Relaxed structures from a DFT study of these cases:
- butanethiol adsorbed on Si(100)-(2×1), with one Cl on each dimer atom
- the reaction Cl* + BuSH → SBu* + HCl (BuSH = butanethiol) on Si(100)-(2×1), with one Cl on each dimer atom
- the reaction BuSH → SBu* + H* (by S-H scission, opening one of the surface's Si-Si bonds; BuSH = butanethiol) on Si(100)-(2×1), with one Cl on each dimer atom

They can include metastable forms and reference structures, such as a clean host or a free molecule. Learned potentials proposed many of the starting structures, and made any amorphous part.

A slab (C4Cl8H26SSi56), relaxed in r2SCAN+rVV10 with the first 32 atoms held:
95
Lattice="10.8715 0 0 0 10.8715 0 0 0 32.5" pbc="T T F"
H 0.805 0.805 6.004
H 6.24 0.804 6
H 1.913 1.913 6.004
H 7.35 1.914 6
H 3.523 3.523 6.004
H 8.958 3.522 6
H 4.63 4.63 6.004
H 10.068 4.632 6
H 0.804 6.24 6
H 6.241 6.241 6.004
H 1.914 7.35 6
H 7.348 7.348 6.004
H 3.522 8.958 6
H 8.959 8.959 6.004
H 4.632 10.068 6
H 10.066 10.066 6.004
Si 0 0 6.927
Si 5.436 0 6.927
Si 2.718 2.718 6.927
Si 8.154 2.718 6.927
Si 0 5.436 6.927
Si 5.436 5.436 6.927
Si 2.718 8.154 6.927
Si 8.154 8.154 6.927
Si 4.077 1.359 8.286
Si 9.513 1.359 8.286
Si 1.359 4.077 8.286
Si 6.795 4.077 8.286
Si 4.077 6.795 8.286
Si 9.513 6.795 8.286
Si 1.359 9.513 8.286
Si 6.795 9.513 8.286
Si 8.132 0.022 9.642
Si 5.457 2.695 9.642
Si 10.851 2.738 9.644
Si 8.176 5.413 9.642
Si 2.695 5.457 9.642
Si 0.022 8.132 9.642
Si 5.413 8.176 9.642
Si 2.738 10.851 9.644
Si 1.359 1.359 10.928
Si 4.074 4.074 10.92
Si 6.795 6.795 10.918
Si 9.515 9.515 10.921
Si 6.795 1.359 11.077
Si 9.514 4.076 11.077
Si 1.359 6.795 11.077
Si 4.076 9.513 11.077
Si 5.435 5.434 12.235
Si 8.155 8.155 12.237
Si -0.001 -0.001 12.251
Si 2.719 2.719 12.25
Si 5.435 0.001 12.474
Si 8.155 2.717 12.474
Si 0.001 5.435 12.474
Si 2.716 8.155 12.474
Si 9.576 1.293 13.732
Si 4.014 1.424 13.731
Si 1.424 4.013 13.732
Si 6.726 4.143 13.715
Si 4.143 6.726 13.716
Si 9.446 6.863 13.718
Si 6.863 9.446 13.717
Si 1.293 9.576 13.732
Si 2.215 0.504 14.943
Si 0.503 2.214 14.943
Si 4.938 3.223 14.941
Si 3.228 4.932 14.938
Si 7.651 5.936 14.927
Si 5.936 7.652 14.926
Si 10.364 8.654 14.941
Si 8.654 10.364 14.943
Cl 8.194 5.388 16.838
Cl 5.387 8.197 16.835
Cl 2.707 0.019 16.881
Cl 0.014 2.704 16.881
Cl 5.438 2.771 16.883
Cl 2.757 5.433 16.883
Cl 10.841 8.154 16.88
Cl 8.152 10.839 16.882
H 5.836 5.779 18.54
H 7.644 7.635 18.619
H 4.171 4.098 19.597
C 5.791 5.863 19.627
C 7.617 7.619 19.713
H 7.889 5.488 19.896
H 5.045 6.616 19.888
H 9.742 7.259 19.947
H 9.309 8.969 19.9
H 6.881 8.375 20.011
C 7.153 6.246 20.187
S 5.29 4.251 20.323
C 8.99 7.989 20.258
H 7.114 6.232 21.282
H 8.987 8.015 21.35
